Relaxed structures: amorphous Al59Ti29Zr12 oxide

A learned potential made each cell by melting and quenching, and DFT then relaxed it at 0 K.

A cell of the glass, with its volume free (Al22O63Ti11Zr4), relaxed in r2SCAN+rVV10:
100
Lattice="10.3886 0 0 0 10.3886 0 0 0 10.3886" pbc="T T T"
O 8.164 3.204 0.223
O 6.39 7.585 0.156
Al 2.621 9.078 0.244
O 9.005 8.827 0.293
O 3.076 0.423 0.389
O 3.276 5.629 0.445
Ti 7.27 1.722 0.538
O 5.797 10.362 0.652
O 10.21 4.589 0.891
O 5.881 5.346 0.964
O 0.912 1.018 1.147
Al 1.632 5.062 1.188
Ti 4.574 6.777 1.172
Al 7.668 8.216 1.248
O 8.746 0.868 1.399
O 1.062 6.717 1.52
Ti 0.032 8.095 1.452
O 6.189 2.339 1.826
O 8.736 7.045 1.991
O 2.152 8.998 2.002
Al 2.374 0.428 2.137
Al 6.271 4.064 2.108
Al 9.519 4.163 2.407
O 4.727 8.435 2.36
Al 5.581 10.027 2.54
O 7.849 4.585 2.655
O 3.64 6.392 2.726
O 7.218 9.133 2.712
Ti 9.94 0.843 2.833
O 1.95 4.179 2.757
O 3.966 0.57 2.865
O 10.003 9.305 2.875
O 10.04 2.69 3.128
Al 3.158 8.086 3.273
O 1.426 1.018 3.526
O 5.264 4.309 3.519
Al 8.43 6.141 3.506
O 10.006 5.255 3.743
Al 1.36 2.798 3.849
Al 8.485 9.108 4.069
O 5.871 0.512 4.304
O 8.679 0.544 4.274
Zr 3.42 5.023 4.265
O 1.864 7.216 4.32
O 9.213 7.497 4.541
Al 4.097 0.468 4.643
O 2.994 2.968 4.652
O 7.136 5.97 4.732
O 3.444 9.163 4.768
Al 7.256 1.303 5.042
Al 6.295 4.407 4.957
Al 0.333 6.384 4.981
O 7.503 3.094 5.187
O 4.171 6.677 5.404
O 0.597 2.625 5.604
O 7.639 8.896 5.75
O 1.761 5.011 5.768
Ti 2.784 7.787 5.989
O 4.925 4.388 6.067
O 3.602 1.083 6.222
O 9.317 5.639 6.163
Zr 9.391 3.702 6.313
Ti 7.907 7.007 6.256
O 0.938 7.219 6.543
Zr 2.392 2.88 6.597
O 7.33 0.918 6.759
Al 4.809 5.813 7.157
O 6.487 6.519 7.221
O 2.212 9.131 7.375
Ti 8.05 9.593 7.535
O 3.257 6.705 7.597
O 9.018 7.843 7.603
Al 3.169 0.17 7.662
Ti 1.617 5.649 7.694
O 8.323 3.256 7.923
O 0.294 4.216 7.901
O 2.984 4.248 7.974
O 9.961 10.011 8.025
Ti 0.433 8.28 8.075
Al 7.279 1.906 8.197
O 2.224 1.541 8.292
O 6.682 8.989 8.399
O 4.483 10.315 8.773
O 5.166 5.214 8.899
O 0.806 6.681 8.961
O 8.048 0.689 9.238
O 6.031 2.099 9.38
O 8.286 5.505 9.434
O 0.012 2.195 9.542
Ti 9.453 4.143 9.565
Al 3.714 4.356 9.632
Al 6.608 5.865 9.712
Al 5.485 9.051 9.683
Zr 9.879 0.274 10.009
O 0.985 9.026 10.015
Al 4.643 1.185 10.099
Ti 1.819 2.148 10.075
O 1.796 3.937 10.156
O 3.998 8.119 10.207
O 3.795 2.712 10.3

A cell of the glass, with its volume free (Al22O65Ti11Zr5), relaxed in r2SCAN+rVV10:
103
Lattice="10.4153 0 0 0 10.4153 0 0 0 10.4153" pbc="T T T"
Ti 3.534 8.822 0.226
Al 0.704 3.721 0.483
Al 6.798 3.795 0.512
O 0.365 7.397 0.542
O 7.756 0.436 0.739
Al 4.281 1.567 0.741
Ti 9.078 6.486 0.681
O 7.187 5.649 0.781
O 4.681 10.25 0.935
Zr 6.601 9.174 1.046
O 9.806 4.745 1.091
O 4.136 6.112 1.405
O 8.143 7.87 1.526
O 8.081 3.175 1.677
O 2.541 8.262 1.67
O 1.147 2.795 1.902
O 5.663 4.078 1.967
Al 8.065 1.465 2.118
Ti 5.974 5.945 2.169
Al 0.843 7.56 2.24
O 3.862 2.087 2.387
O 5.655 7.852 2.495
O 9.663 6.446 2.651
Al 3.411 7.028 2.776
Ti 8.893 4.587 2.877
O 6.49 1.528 3.005
Al 5.294 2.791 3.071
O 1.807 6.329 3.119
O 7.399 9.624 3.099
O 9.423 1.143 3.15
O 10.377 8.767 3.227
O 1.983 0.32 3.349
Ti 2.15 2.341 3.26
O 7.468 5.705 3.401
Zr 8.394 7.901 3.659
Ti 0.233 0.102 3.922
O 4.723 6.103 3.862
O 2.781 3.891 4.134
O 10.281 4.336 4.065
O 3.503 8.249 4.085
Al 6.636 0.29 4.243
Al 5.287 8.013 4.306
O 8.038 3.372 4.615
O 5.207 3.243 4.719
O 5.32 9.751 4.823
O 0.922 1.99 4.898
Zr 1.53 5.348 4.915
Al 2.855 9.694 4.876
Al 4.562 4.845 5.084
O 6.806 7.519 5.071
O 8.887 9.642 5.276
O 9.188 6.899 5.491
O 1.136 9.739 5.496
O 3.434 0.841 5.612
Ti 9.616 3.271 5.59
O 6.779 1.232 5.771
Al 6.636 3.125 5.777
O 1.457 7.154 5.838
O 6.18 5.045 6.038
Al 7.615 6.186 6.047
O 3.317 5.474 6.121
Al 1.987 1.606 6.283
Zr 10.312 8.382 6.36
O 9.318 1.735 6.521
O 0.759 4.042 6.491
Al 4.855 10.282 6.544
O 3.581 8.975 6.604
Ti 8.256 0.327 6.779
O 8.666 4.495 6.822
O 6.355 9.367 7.241
Zr 3.037 7.191 7.322
O 2.787 2.753 7.496
O 6.007 3.138 7.483
O 1.512 0.725 7.752
O 7.378 6.514 7.842
O 4.982 6.788 7.783
O 9.408 9.676 7.815
O 4.7 0.816 8.115
Ti 6.04 4.988 8.107
O 1.619 5.764 8.063
Ti 1.591 3.972 8.172
O 0.984 8.231 8.208
Ti 6.354 8.038 8.428
O 7.618 1.001 8.519
Al 9.043 4.561 8.573
Al 3.019 1.178 8.663
Al 6.069 1.835 8.687
Al 0.85 9.929 8.865
O 0.024 3.484 9.157
O 7.484 4.123 9.27
O 9.642 6.103 9.256
O 4.851 4.812 9.434
Al 0.949 6.828 9.37
O 2.608 9.877 9.545
O 2.867 7.142 9.601
O 7.633 8.812 9.625
Al 8.607 10.349 9.615
O 5.271 8.192 10.049
O 10.246 0.065 10.119
O 2.992 2.037 10.137
O 2.029 4.664 10.241
Al 3.524 5.592 10.291
O 5.784 2.316 10.394

A cell of the glass, with its volume free (Al22O63Ti11Zr4), relaxed in r2SCAN+rVV10:
100
Lattice="10.2147 0 0 0 10.2147 0 0 0 10.2147" pbc="T T T"
O 3.006 2.26 0.253
O 6.241 1.179 0.537
O 1.421 0.427 0.638
Ti 4.556 6.298 0.644
O 8.291 7.07 0.593
O 0.359 8.029 0.672
Ti 9.99 9.718 0.697
O 3.212 5.1 1.006
O 7.666 4.008 1.142
O 4.313 8.069 1.084
Al 5.486 9.623 1.054
O 8.946 1.987 1.201
O 0.298 5.451 1.158
Al 7.323 5.745 1.348
O 3.853 0.118 1.525
Al 7.009 2.408 1.687
O 5.239 3.095 1.653
O 1.457 3.355 1.94
Ti 2.483 1.398 2.026
O 5.777 6.254 2.157
Al 3.095 8.576 2.289
Al 10.099 2.578 2.428
O 2.05 7.096 2.426
O 9.25 9.429 2.38
Zr 9.979 7.104 2.542
O 6.469 9.123 2.514
Ti 2.109 5.253 2.745
O 8.201 6.134 2.988
O 0.882 1.29 3.056
O 7.13 1.579 3.242
Al 5.729 7.648 3.239
Al 4.741 3.558 3.302
O 2.141 9.593 3.341
Al 7.712 10.072 3.536
O 3.481 2.126 3.575
O 3.534 4.787 3.655
O 4.162 8.23 3.684
O 9.337 3.217 3.81
O 0.624 5.429 3.816
O 6.332 4.011 3.995
Al 0.421 9.99 3.999
O 0.123 8.135 4.275
Al 7.693 2.863 4.461
Al 7.311 5.594 4.458
O 9.101 0.472 4.554
O 6.091 6.823 4.732
Al 10.123 4.367 5.091
Zr 3.138 8.953 5.243
O 7.122 9.391 5.154
Ti 2.655 1.913 5.272
O 8.306 4.523 5.398
O 1.481 0.176 5.551
O 1.213 3.082 5.673
O 8.213 6.962 5.894
Al 9.948 7.558 5.914
O 3.926 0.476 6.003
O 7.442 1.991 5.985
O 3.967 2.906 5.98
Al 6.635 7.911 6.052
Al 8.292 0.273 6.182
O 0.111 5.81 6.363
O 1.904 7.819 6.395
O 4.856 8.469 6.469
O 9.538 9.121 6.639
O 4.357 5.484 6.921
Al 0.654 10.131 7.205
O 9.676 1.239 7.273
O 9.353 3.705 7.263
Al 7.698 3.019 7.353
Ti 8.726 5.628 7.391
Ti 3.782 3.908 7.464
O 6.967 4.633 7.524
Ti 4.978 10.092 7.464
O 6.866 0.083 7.59
Ti 0.575 2.704 7.641
O 1.964 1.289 7.8
O 6.696 7.303 7.868
O 2.089 3.94 8.138
Ti 5.675 5.801 8.254
Zr 2.405 7.594 8.315
O 9.171 7.24 8.422
O 1.265 9.295 8.682
O 3.684 9.267 8.665
O 4.536 1.254 8.762
O 7.699 2.304 8.969
O 4.834 3.821 8.968
O 4.077 6.652 9.089
O 1.347 6.182 9.218
Ti 2.669 0.538 9.3
Al 7.233 0.546 9.322
O 8.997 4.971 9.278
Al 7.745 8.045 9.303
O 0.263 2.87 9.523
O 8.698 9.733 9.615
O 6.356 9.112 9.81
Al 9.875 6.462 9.917
Al 8.774 3.325 10.055
O 6.184 5.798 10.054
Al 4.799 2.461 10.188
Zr 1.649 4.276 10.167

A cell of the glass, with its volume free (Al22O63Ti10Zr5), relaxed in r2SCAN+rVV10:
100
Lattice="10.3821 0 0 0 10.3821 0 0 0 10.3821" pbc="T T T"
O 4.423 0.446 0.071
Al 4.84 5.635 0.057
O 2.818 8.6 0.073
O 1.294 4.495 0.188
Ti 0.663 8.5 0.217
O 1.206 0.109 0.441
O 10.212 2.218 0.411
Al 7.809 9.704 0.418
Al 7.781 5.655 0.473
Al 7.375 2.58 0.594
O 5.501 2.494 0.876
O 6.195 5.316 1.134
O 3.436 6.16 1.057
Ti 1.442 1.999 1.33
O 0.592 6.943 1.366
Al 1.77 5.549 1.511
O 7.795 8.185 1.497
Al 5.19 0.113 1.632
Al 3.53 7.894 1.59
O 5.021 8.764 1.858
O 8.604 5.834 2.03
O 6.972 0.063 2.052
O 2.931 3.013 2.176
O 7.593 2.823 2.343
O 10.2 9.156 2.251
Al 4.594 2.662 2.475
O 0.548 3.309 2.471
Ti 9.486 7.416 2.601
O 1.596 0.882 2.931
O 2.581 8.045 3.031
Ti 6.657 8.358 2.998
O 4.853 1.039 3.13
Al 7.563 1.301 3.219
Zr 6.97 4.903 3.167
O 1.993 5.319 3.272
O 5.2 3.954 3.396
O 6.043 6.807 3.498
Ti 0.278 10.32 3.55
O 9.292 1.249 3.609
Al 9.722 3.035 3.697
Al 1.948 3.573 3.717
O 0.034 6.977 4.095
O 8.329 8.308 4.085
O 8.601 4.254 4.193
O 5.704 9.141 4.513
Zr 2.104 6.956 4.571
O 6.899 1.361 4.844
Al 5.359 0.431 4.936
O 0.606 3.146 4.893
O 3.24 3.369 4.909
Al 4.712 4.456 5.078
O 3.943 6.078 5.127
O 6.475 5.009 5.181
O 0.584 9.654 5.277
Ti 4.936 7.659 5.509
O 3.853 0.786 5.741
O 3.309 8.48 5.674
Zr 9.432 7.861 5.821
Al 8.037 4.518 5.901
O 9.109 5.895 6.255
Al 3.485 2.416 6.445
O 8.785 2.916 6.372
O 1.01 7.359 6.451
O 4.868 3.574 6.635
Zr 2.214 10.126 6.563
O 1.825 1.783 6.71
Al 0.515 3.049 6.667
O 6.131 0.094 6.791
Ti 7.732 1.443 6.777
O 1.4 4.554 7.05
O 5.571 7.654 7.138
O 8.173 7.856 7.423
O 8.961 0.428 7.472
O 7.271 4.796 7.613
Ti 1.27 6.14 7.877
Al 5.923 3.762 8.007
Al 8.474 6.088 7.976
O 4.193 1.757 8.248
O 6.712 2.131 8.25
O 2.968 6.491 8.282
O 3.792 9.551 8.263
Ti 5.441 0.319 8.388
O 10.362 2.674 8.38
O 1.386 10.257 8.412
Al 6.643 7.839 8.604
O 9.923 5.41 8.74
Al 3.695 7.892 8.964
O 0.752 7.582 9.16
Zr 10.025 0.776 9.316
O 4.825 4.153 9.401
O 6.596 9.459 9.406
O 7.685 6.667 9.482
O 5.163 7.18 9.624
Al 2.71 0.089 9.751
Ti 10.181 3.883 9.765
Al 4.225 2.462 9.916
O 9.399 9.313 10.069
O 2.548 2.012 10.169
O 8.263 4 10.324
O 8.043 1.076 10.35

A cell of the glass, with its volume free (Al22O63Ti11Zr4), relaxed in r2SCAN+rVV10:
100
Lattice="10.4532 0 0 0 10.4532 0 0 0 10.4532" pbc="T T T"
O 2.724 5.626 0.42
O 7.761 6.072 0.39
Al 10.435 3.244 0.451
O 4.062 8.644 0.461
O 1.817 3.261 0.577
O 8.497 3.234 0.762
O 10.359 7.259 0.781
Al 7.204 7.638 1.031
Al 8.483 1.525 1.087
O 0.075 4.888 1.115
O 5.306 1.419 1.198
O 1.464 9.343 1.191
O 10.274 1.654 1.293
Ti 3.002 10.166 1.285
Al 7.778 4.652 1.406
O 8.398 8.725 1.7
Al 10.283 8.769 1.725
Al 4.857 3.063 1.836
Al 2.027 4.442 1.979
O 6.192 4.293 2.062
O 5.965 7.166 2.194
Al 10.283 6.192 2.343
O 7.579 0.873 2.41
O 2.457 1.119 2.464
O 3.767 4.314 2.534
Al 5.797 0.575 2.68
O 8.696 5.316 2.848
Al 5.096 5.604 2.815
O 4.196 9.815 2.779
O 10.014 10.158 2.921
Ti 0.556 1.475 3.032
O 1.438 5.806 2.977
Al 8.19 9.78 3.147
O 1.255 3.287 3.302
O 10.385 7.752 3.273
Al 5.04 8.271 3.34
O 3.888 6.835 3.399
O 4.916 1.954 3.501
O 6.417 9.529 3.528
O 9.549 1.971 4.109
Ti 3.474 1.056 4.221
Al 2.374 6.57 4.226
O 6.088 5.578 4.409
Ti 7.864 5.06 4.524
O 1.355 0.449 4.561
Zr 0.211 9.118 4.782
O 8.516 9.129 4.806
Al 1.692 3.643 4.973
O 2.045 8.092 5.057
O 5.249 7.998 5.151
O 7.163 0.947 5.443
O 2.76 2.282 5.443
O 2.241 5.239 5.45
O 8.805 6.186 5.448
O 4.359 10.408 5.356
Ti 8.665 1.873 5.714
O 7.795 3.625 5.651
Zr 6.674 9.459 5.786
Ti 5.325 6.148 6.142
O 0.475 3.027 6.151
Al 1.279 1.292 6.28
O 10.027 0.487 6.367
Zr 3.577 8.857 6.513
O 5.313 4.422 6.648
O 10.215 8.255 6.674
O 3.668 6.749 6.817
Al 9.638 6.617 6.895
O 2.082 10.225 6.88
O 6.693 6.794 7.132
O 0.416 5.439 7.323
Al 2.221 5.784 7.284
O 5.434 9.142 7.426
Ti 6.635 3.431 7.521
O 8.103 2.148 7.638
Al 9.704 9.68 7.602
O 7.942 9.763 7.615
Al 0.825 3.492 7.862
O 1.402 1.77 8.104
O 2.463 4.27 8.267
O 5.716 2.125 8.428
O 8.94 6.686 8.538
Ti 7.219 0.708 8.646
O 3.262 8.956 8.629
Ti 1.921 0.037 8.751
O 6.976 4.62 8.801
O 1.756 6.841 8.803
Ti 7.063 6.454 8.934
O 0.3 9.796 8.999
O 4.764 6.756 9.24
Al 5.132 8.873 9.241
O 10.302 3.895 9.26
O 5.683 0.059 9.569
Zr 0.103 5.988 9.677
Al 4.782 1.571 9.941
O 6.708 8.116 9.854
O 8.272 0.72 10.025
Al 2.968 4.072 9.96
Ti 3.255 7.223 9.996
O 3.119 0.745 10.102
O 4.425 3.286 10.448

A cell of the glass, with its volume free (Al22O65Ti11Zr5), relaxed in r2SCAN+rVV10:
103
Lattice="10.4196 0 0 0 10.4196 0 0 0 10.4196" pbc="T T T"
O 1.445 1.807 0.016
Al 4.268 7.214 0.109
O 8.062 7.653 0.081
O 3.975 1.39 0.408
O 9.785 10.15 0.6
O 9.587 2.906 0.749
O 9.099 5.543 0.72
Al 1.886 7.917 0.74
Al 2.424 0.582 0.868
Zr 6.906 5.872 0.889
Zr 8.313 1.286 0.962
O 2.611 4.17 1.027
O 5.773 7.762 1.015
Al 0.942 3.261 1.072
O 0.22 7.642 1.207
O 5.187 5.079 1.647
O 3.42 7.856 1.597
Al 5.093 1.402 1.815
O 6.661 2.243 1.758
Ti 9.449 8.933 2.169
O 7.875 9.912 2.295
Ti 3.827 4.164 2.36
O 2.378 0.207 2.52
Al 9.246 5.645 2.48
Al 4.832 8.398 2.533
O 7.746 4.715 2.633
O 5.182 10.209 2.598
O 1.072 2.924 2.812
O 8.91 1.816 2.891
O 4.297 2.487 3.02
O 8.64 7.242 3.01
O 0.386 5.459 3.082
Ti 7.519 2.995 3.516
O 6.253 8.172 3.608
O 10.252 9.479 3.596
O 3.286 5.235 3.739
Al 6.745 10.038 3.683
Al 10.274 2.351 3.886
O 3.721 8.431 4.011
Al 3.115 10.14 3.979
O 6.627 1.357 4.229
Ti 1.573 5.271 4.343
O 6.107 3.788 4.641
Ti 7.627 7.498 4.609
O 8.982 3.326 4.782
Ti 5.118 2.198 5.108
O 4.186 0.535 5.156
O 7.607 9.321 5.226
Al 0.311 10.014 5.241
O 0.02 1.339 5.344
O 2.001 9.631 5.272
O 6.654 6.189 5.396
O 1.466 6.798 5.405
O 1.267 3.947 5.568
Al 5.233 5.019 5.677
Ti 3.066 7.948 5.691
O 3.997 3.688 5.95
O 9.028 6.626 5.969
O 4.054 6.324 6.227
Al 9.269 2.552 6.429
O 9.917 9.05 6.483
O 4.602 8.652 6.573
O 5.642 1.678 6.744
Al 4.853 10.414 6.831
O 8.243 1.182 6.9
Al 8.242 9.805 6.867
Ti 2.452 3.929 6.972
Ti 7.844 5.724 7.096
O 8.256 3.973 7.244
Zr 0.35 7.124 7.199
O 5.881 5.081 7.387
O 2.182 8.216 7.441
Ti 5.115 7.086 7.707
O 6.432 9.994 7.678
O 2.47 2.324 7.885
O 10.31 2.825 7.905
O 1.767 5.392 7.855
O 6.892 7.397 7.862
O 3.796 0.336 8.257
O 0.917 0.084 8.414
Ti 6.926 1.341 8.385
O 9.308 6.005 8.495
Al 2.529 9.544 8.561
O 8.538 9.554 8.636
Al 1.022 1.792 8.691
O 5.639 2.553 9.012
O 3.707 3.994 9.043
Al 5.518 4.357 8.993
Al 3.915 2.046 9.081
O 0.247 7.972 9.137
O 4.608 8.343 9.121
Al 10.115 9.635 9.348
O 8.287 2.026 9.375
Zr 9.173 3.94 9.4
O 5.203 6.046 9.573
Zr 6.714 8.874 9.583
Al 2.324 4.983 9.68
O 7.155 4.565 9.8
O 0.707 4.387 10.016
O 2.586 6.659 10.108
Al 9.636 6.92 10.145
O 6.673 0.33 10.196
O 2.226 9.481 10.341
